Relaxed point defects in Ge3Si13 (P1)

Each is one defect in a periodic cell, named by the atoms that it adds and removes. Nearby atoms may have rearranged, and its site needn't be the most stable one. Unless it was free, the lattice is the bulk crystal's, which may come from another functional.

Ir in place of one Ge atom (Ge11IrSi52, charge -1), loosely relaxed in r2SCAN:
64
Lattice="3.3583 -1.1066 -9.6276 5.5954 -10.1928 0.0001 -7.8324 -10.1933 0.0003" pbc="T T T"
Ir -4.279 -11.29 -9.586
Ge -2.266 -15.26 -9.178
Ge 4.46 -15.263 -9.183
Ge -1.115 -13.103 -9.093
Ge 5.621 -13.107 -9.014
Si 1.105 -17.091 -8.536
Si 2.191 -15.009 -8.467
Si 2.222 -6.869 -8.536
Si 3.3 -4.761 -8.447
Si -1.147 -8.766 -8.002
Si 5.56 -8.736 -7.956
Si -1.126 -16.869 -7.8
Si -0.018 -6.69 -7.808
Si -4.661 -10.604 -7.428
Si 2.195 -18.731 -7.253
Si 2.218 -10.539 -7.348
Si 3.343 -8.463 -7.191
Si -1.138 -12.39 -6.799
Si 5.559 -12.38 -6.72
Si -0.021 -10.318 -6.62
Si 6.641 -10.292 -6.545
Ge 2.206 -14.232 -6.191
Ge 3.334 -4.051 -6.164
Si -3.373 -12.125 -6.102
Si 3.339 -12.116 -6.002
Si -1.127 -16.101 -5.565
Si -0.007 -5.911 -5.569
Si -0.064 -13.99 -5.427
Si 1.059 -3.803 -5.395
Si -3.37 -7.769 -4.986
Si 3.365 -7.762 -4.928
Si -2.243 -5.681 -4.855
Si 4.474 -5.695 -4.835
Si 0.003 -9.57 -4.371
Si -1.146 -19.753 -4.321
Si -0.003 -17.688 -4.215
Si 1.125 -7.493 -4.213
Si -3.317 -11.417 -3.858
Si 3.358 -11.395 -3.754
Si -2.233 -9.331 -3.632
Si 4.475 -9.333 -3.519
Si -0.005 -13.243 -3.181
Si 1.115 -3.038 -3.163
Si -5.523 -11.183 -3.12
Si 1.119 -11.16 -3.017
Ge -3.361 -15.109 -2.578
Ge -2.224 -4.854 -2.571
Si -2.228 -12.991 -2.463
Si 4.509 -12.903 -2.364
Si 0.038 -16.949 -1.975
Si 1.174 -6.768 -1.965
Si 1.088 -14.851 -1.85
Si 2.204 -4.663 -1.844
Si -2.243 -8.6 -1.388
Ge -2.226 -16.79 -1.166
Si 4.509 -8.757 -1.213
Ge -1.086 -6.525 -1.19
Si -5.541 -10.404 -0.944
Si 1.134 -10.402 -0.775
Si -4.442 -8.345 -0.653
Si 2.268 -8.345 -0.585
Si -2.22 -12.323 -0.206
Si -1.056 -1.901 -0.097
Ge -1.121 -10.201 -0.007

Ir in place of one Ge atom (Ge11IrSi52, charge +1), relaxed in r2SCAN:
64
Lattice="3.3583 -1.1066 -9.6276 5.5954 -10.1928 0.0001 -7.8324 -10.1933 0.0003" pbc="T T T"
Ir 8.929 -11.295 -9.622
Ge -2.248 -15.28 -9.176
Ge 4.46 -15.273 -9.186
Ge -1.143 -13.116 -9.015
Ge 5.613 -13.097 -9.032
Si 1.117 -17.08 -8.54
Si 2.191 -14.993 -8.457
Si 2.237 -6.884 -8.543
Si 3.34 -4.801 -8.431
Si -1.105 -8.733 -7.971
Si 5.597 -8.736 -7.978
Si -1.103 -16.871 -7.795
Si 0.015 -6.664 -7.803
Si -4.466 -10.557 -7.401
Si 2.235 -10.538 -7.348
Si -3.333 -8.468 -7.237
Si 3.37 -8.474 -7.21
Si -1.116 -12.384 -6.729
Si 5.595 -12.391 -6.737
Si 0.002 -10.312 -6.604
Si 6.708 -10.323 -6.635
Ge 2.223 -14.23 -6.183
Ge 3.342 -4.043 -6.168
Si -3.351 -12.134 -6.022
Si 3.364 -12.119 -6.024
Si -1.115 -16.099 -5.566
Si 0.008 -5.908 -5.565
Si -0.041 -14 -5.401
Si 1.079 -3.808 -5.404
Si -3.362 -7.756 -4.96
Si 3.358 -7.742 -4.965
Si -2.225 -5.679 -4.865
Si 4.487 -5.69 -4.845
Si -1.109 -19.764 -4.38
Si -0.003 -9.569 -4.363
Si 0.004 -17.687 -4.223
Si 1.124 -7.499 -4.22
Si -3.371 -11.388 -3.763
Si 3.346 -11.401 -3.78
Si -2.24 -9.327 -3.614
Si 4.485 -9.347 -3.635
Si -0.014 -13.241 -3.168
Si 1.113 -3.061 -3.17
Si -5.623 -11.166 -3.023
Si 1.114 -11.165 -3.028
Ge -3.377 -15.092 -2.595
Ge -2.247 -4.891 -2.578
Si -2.243 -12.986 -2.434
Si 4.493 -12.956 -2.445
Si 0.031 -16.953 -1.981
Si 1.15 -6.766 -1.983
Si 1.079 -14.853 -1.85
Si 2.196 -4.674 -1.84
Si 4.477 -8.651 -1.362
Si -2.285 -8.624 -1.371
Ge -2.212 -16.739 -1.181
Ge -1.109 -6.543 -1.189
Si -5.671 -10.393 -0.765
Si 1.126 -10.405 -0.797
Si -4.49 -8.327 -0.605
Si 2.248 -8.349 -0.606
Si -2.247 -12.3 -0.187
Si -1.071 -2.068 -0.17
Ge -1.121 -10.198 0.001

Ir in place of one Ge atom (Ge11IrSi52, charge -3), relaxed in r2SCAN:
64
Lattice="3.3583 -1.1066 -9.6276 5.5954 -10.1928 0.0001 -7.8324 -10.1933 0.0003" pbc="T T T"
Ge 4.459 -15.301 -9.175
Ge -2.264 -15.227 -9.172
Ge -1.075 -13.077 -9.07
Ge 5.591 -13.14 -9.023
Si 1.109 -17.138 -8.551
Si 2.258 -6.879 -8.556
Si 2.204 -15.06 -8.451
Si 3.284 -4.734 -8.448
Si -1.123 -8.762 -7.989
Si 5.61 -8.772 -7.993
Si -1.125 -16.873 -7.816
Si 0.024 -6.707 -7.807
Si -4.508 -10.718 -7.453
Si 2.24 -10.549 -7.351
Si -3.387 -8.582 -7.253
Si 3.374 -8.484 -7.262
Si -1.113 -12.39 -6.763
Si 5.583 -12.376 -6.737
Si 0.004 -10.323 -6.613
Si 6.753 -10.331 -6.604
Ge 2.233 -14.253 -6.19
Ge 3.361 -4.01 -6.164
Si -3.324 -12.094 -6.001
Si 3.358 -12.125 -6.006
Si -1.113 -16.106 -5.572
Si 0.014 -5.903 -5.575
Si -0.038 -13.997 -5.413
Si 1.076 -3.782 -5.383
Si -3.362 -7.786 -5.003
Si 3.367 -7.731 -5.022
Si -2.228 -5.703 -4.857
Si 4.478 -5.675 -4.853
Si -1.13 -19.765 -4.356
Si 0.013 -9.563 -4.369
Si 0.007 -17.704 -4.224
Si 1.147 -7.476 -4.225
Si -3.316 -11.413 -3.762
Si 3.367 -11.372 -3.77
Si -2.227 -9.329 -3.618
Si 4.459 -9.285 -3.63
Si -0.001 -13.246 -3.165
Si 1.111 -2.993 -3.145
Si 1.127 -11.159 -3.02
Si -5.545 -11.127 -3.017
Ge -3.351 -15.104 -2.581
Ge -2.23 -4.846 -2.592
Si -2.21 -12.989 -2.412
Si 4.49 -12.879 -2.354
Si 0.032 -16.973 -1.978
Si 1.174 -6.723 -1.98
Si 1.078 -14.872 -1.85
Si 2.213 -4.63 -1.849
Si 4.455 -8.792 -1.359
Si -2.228 -8.576 -1.381
Ge -2.254 -16.834 -1.201
Ge -1.082 -6.498 -1.212
Si -5.576 -10.362 -0.796
Si 1.145 -10.393 -0.78
Si -4.421 -8.347 -0.635
Si 2.271 -8.323 -0.647
Si -2.191 -12.363 -0.158
Si -1.108 -1.898 -0.087
Ir -7.737 -10.179 -0.04
Ge -1.117 -10.212 -0.013

Ir in place of one Ge atom (Ge11IrSi52, charge -2, atomic moments summing to 0.4 μB), relaxed in r2SCAN:
64
Lattice="3.3583 -1.1066 -9.6276 5.5954 -10.1928 0.0001 -7.8324 -10.1933 0.0003" pbc="T T T"
Ir -4.32 -11.254 -9.609
Ge 4.464 -15.266 -9.181
Ge -2.267 -15.249 -9.176
Ge -1.089 -13.102 -9.093
Ge 5.628 -13.108 -9.024
Si 1.105 -17.106 -8.546
Si 2.202 -15.028 -8.455
Si 2.229 -6.876 -8.548
Si 3.291 -4.752 -8.458
Si -1.149 -8.765 -8.003
Si 5.571 -8.749 -7.974
Si -1.128 -16.872 -7.808
Si -0.006 -6.697 -7.814
Si -4.613 -10.656 -7.417
Si 2.219 -10.539 -7.351
Si 2.19 -18.75 -7.259
Si 3.348 -8.467 -7.221
Si -1.139 -12.39 -6.796
Si 5.565 -12.371 -6.731
Si -0.021 -10.32 -6.621
Si 6.675 -10.297 -6.561
Ge 2.211 -14.236 -6.189
Ge 3.338 -4.033 -6.175
Si -3.359 -12.112 -6.054
Si 3.342 -12.115 -6.005
Si -1.128 -16.099 -5.571
Si -0.009 -5.908 -5.578
Si -0.062 -13.987 -5.424
Si 1.059 -3.795 -5.399
Si -3.377 -7.772 -4.998
Si 3.356 -7.742 -4.97
Si -2.245 -5.686 -4.854
Si 4.468 -5.679 -4.848
Si -0.004 -9.565 -4.373
Si -1.154 -19.75 -4.328
Si -0.008 -17.689 -4.216
Si 1.123 -7.484 -4.221
Si -3.321 -11.417 -3.813
Si 3.36 -11.379 -3.761
Si -2.242 -9.329 -3.631
Si 4.453 -9.298 -3.562
Si -0.009 -13.238 -3.177
Si 1.108 -3.018 -3.166
Si -5.537 -11.157 -3.081
Si 1.12 -11.154 -3.02
Ge -3.366 -15.095 -2.585
Ge -2.239 -4.84 -2.581
Si -2.222 -12.982 -2.439
Si 4.5 -12.886 -2.358
Si 0.021 -16.955 -1.972
Si 1.152 -6.742 -1.977
Si 1.075 -14.854 -1.851
Si 2.197 -4.645 -1.849
Si -2.253 -8.593 -1.388
Si 4.468 -8.756 -1.272
Ge -2.256 -16.795 -1.187
Ge -1.104 -6.509 -1.204
Si -5.565 -10.418 -0.88
Si 1.139 -10.389 -0.779
Si -4.456 -8.357 -0.649
Si 2.257 -8.318 -0.62
Si -2.201 -12.344 -0.182
Si -1.045 -1.884 -0.091
Ge -1.122 -10.205 -0.012

Ir in place of one Ge atom (Ge11IrSi52, atomic moments summing to 0.5 μB), relaxed in r2SCAN:
64
Lattice="3.3583 -1.1066 -9.6276 5.5954 -10.1928 0.0001 -7.8324 -10.1933 0.0003" pbc="T T T"
Ir -4.39 -11.291 -9.615
Ge -2.257 -15.268 -9.18
Ge 4.453 -15.268 -9.185
Ge -1.123 -13.11 -9.056
Ge 5.606 -13.103 -9.026
Si 1.107 -17.084 -8.541
Si 2.186 -15 -8.463
Si 2.232 -6.873 -8.543
Si 3.319 -4.776 -8.445
Si -1.126 -8.744 -7.988
Si 5.576 -8.735 -7.971
Si -1.118 -16.869 -7.8
Si 0.001 -6.673 -7.81
Si -4.566 -10.571 -7.415
Si 2.225 -10.536 -7.351
Si 2.228 -18.692 -7.249
Si 3.356 -8.466 -7.202
Si -1.126 -12.387 -6.767
Si 5.577 -12.382 -6.733
Si -0.012 -10.313 -6.617
Si 6.674 -10.304 -6.591
Ge 2.215 -14.227 -6.189
Ge 3.335 -4.042 -6.173
Si -3.362 -12.125 -6.07
Si 3.352 -12.112 -6.014
Si -1.124 -16.096 -5.569
Si -0.002 -5.906 -5.572
Si -0.051 -13.992 -5.415
Si 1.067 -3.802 -5.403
Si -3.37 -7.758 -4.977
Si 3.357 -7.747 -4.949
Si -2.236 -5.677 -4.862
Si 4.476 -5.687 -4.844
Si -1.131 -19.755 -4.351
Si -0.003 -9.567 -4.372
Si -0.004 -17.684 -4.221
Si 1.119 -7.492 -4.218
Si -3.349 -11.399 -3.817
Si 3.351 -11.394 -3.768
Si -2.239 -9.325 -3.629
Si 4.476 -9.334 -3.58
Si -0.012 -13.238 -3.177
Si 1.111 -3.043 -3.171
Si -5.573 -11.168 -3.07
Si 1.114 -11.158 -3.026
Ge -3.373 -15.095 -2.59
Ge -2.244 -4.868 -2.578
Si -2.238 -12.984 -2.454
Si 4.498 -12.929 -2.406
Si 0.032 -16.949 -1.98
Si 1.155 -6.761 -1.977
Si 1.076 -14.849 -1.851
Si 2.195 -4.664 -1.846
Si -2.264 -8.606 -1.386
Si 4.479 -8.697 -1.29
Ge -2.223 -16.761 -1.178
Ge -1.103 -6.526 -1.194
Si -5.592 -10.398 -0.852
Si 1.126 -10.4 -0.79
Si -4.463 -8.331 -0.63
Si 2.249 -8.34 -0.601
Si -2.232 -12.311 -0.2
Si -1.077 -1.983 -0.137
Ge -1.125 -10.196 -0.007
